Relaxed structures: In0.8125Ga0.1875As0.5625P0.4375/In0.5Al0.5As0.75P0.25 on InP(001)

Each layer is strained to the substrate's lattice, and an alloy is one quasirandom cell.

A superlattice of the two layers (Al12As33Ga5In31P15), relaxed in r2SCAN:
96
Lattice="8.3226 0 0 0 8.3226 0 0 0 35.0519" pbc="T T T"
Ga 4.163 4.186 0.759
In 8.319 4.19 0.763
In 4.185 8.299 0.751
In 8.275 8.287 0.761
P 2.183 4.147 2.096
As 2.081 0.024 2.26
As 6.144 4.256 2.252
As 6.216 8.223 2.385
In 2.121 2.183 3.731
In 2.115 6.153 3.662
In 6.211 2.121 3.795
Ga 6.197 6.195 3.762
As 8.249 6.21 5.121
P 0.023 2.109 5.178
As 4.223 6.127 5.228
P 4.145 2.201 5.288
In 4.13 0.032 6.638
In 0.034 0.032 6.65
Ga 4.168 4.123 6.688
In 8.311 4.127 6.699
P 2.19 4.151 8.04
P 6.128 4.136 8.056
P 2.1 0.017 8.153
As 6.225 0.022 8.181
In 2.128 6.209 9.547
In 2.158 2.123 9.61
In 6.191 6.151 9.604
In 6.16 2.172 9.666
As 0.007 2.108 11.104
As 0.017 6.207 11.079
P 4.149 2.201 11.225
As 4.138 6.128 11.216
In 4.173 0.043 12.598
In 8.297 8.31 12.626
Ga 4.112 4.118 12.654
In 0.048 4.165 12.69
As 2.092 0.033 14.145
P 2.195 4.129 14.071
As 6.136 4.216 14.097
As 6.216 8.256 14.217
In 2.137 6.183 15.572
Ga 6.192 6.197 15.556
In 2.122 2.143 15.679
In 6.216 2.117 15.685
As 8.215 6.215 16.95
P 0.006 2.094 17.101
As 4.28 6.149 17.095
P 4.17 2.169 17.214
Al 4.204 4.14 18.529
In 8.258 8.316 18.539
In 4.224 0.006 18.588
In 8.285 4.159 18.563
As 2.2 4.262 19.948
P 6.253 0.011 20.142
As 6.125 4.146 20.058
As 2.07 8.232 20.061
Al 6.215 2.057 21.412
Al 2.122 6.213 21.431
Al 6.218 6.264 21.373
In 2.128 2.119 21.48
As 8.308 6.134 22.696
As 8.199 2.182 22.835
As 4.195 6.252 22.813
As 4.309 2.07 22.964
Al 4.254 4.21 24.231
Al 8.238 4.203 24.215
In 8.255 8.278 24.224
Al 4.248 8.274 24.256
As 2.077 4.18 25.457
P 6.253 4.291 25.579
As 2.189 8.31 25.576
P 6.143 8.203 25.687
In 6.211 2.114 26.986
Al 6.256 6.219 27.022
In 2.12 2.117 27.068
In 2.069 6.213 27.115
P 8.183 6.26 28.42
As 8.299 2.059 28.539
As 4.301 6.131 28.526
As 4.194 2.188 28.65
Al 4.209 4.202 30.036
In 8.26 4.237 29.967
In 8.221 8.242 30.044
In 4.24 8.282 30.038
As 2.156 4.286 31.387
As 6.154 4.172 31.538
As 2.083 8.209 31.503
P 6.217 8.313 31.654
In 2.098 2.119 32.886
Al 6.213 2.07 32.883
Al 2.108 6.212 32.901
Al 6.207 6.253 32.902
As 8.32 6.231 34.185
As 8.206 2.084 34.287
As 4.157 6.147 34.297
As 4.268 2.177 34.378
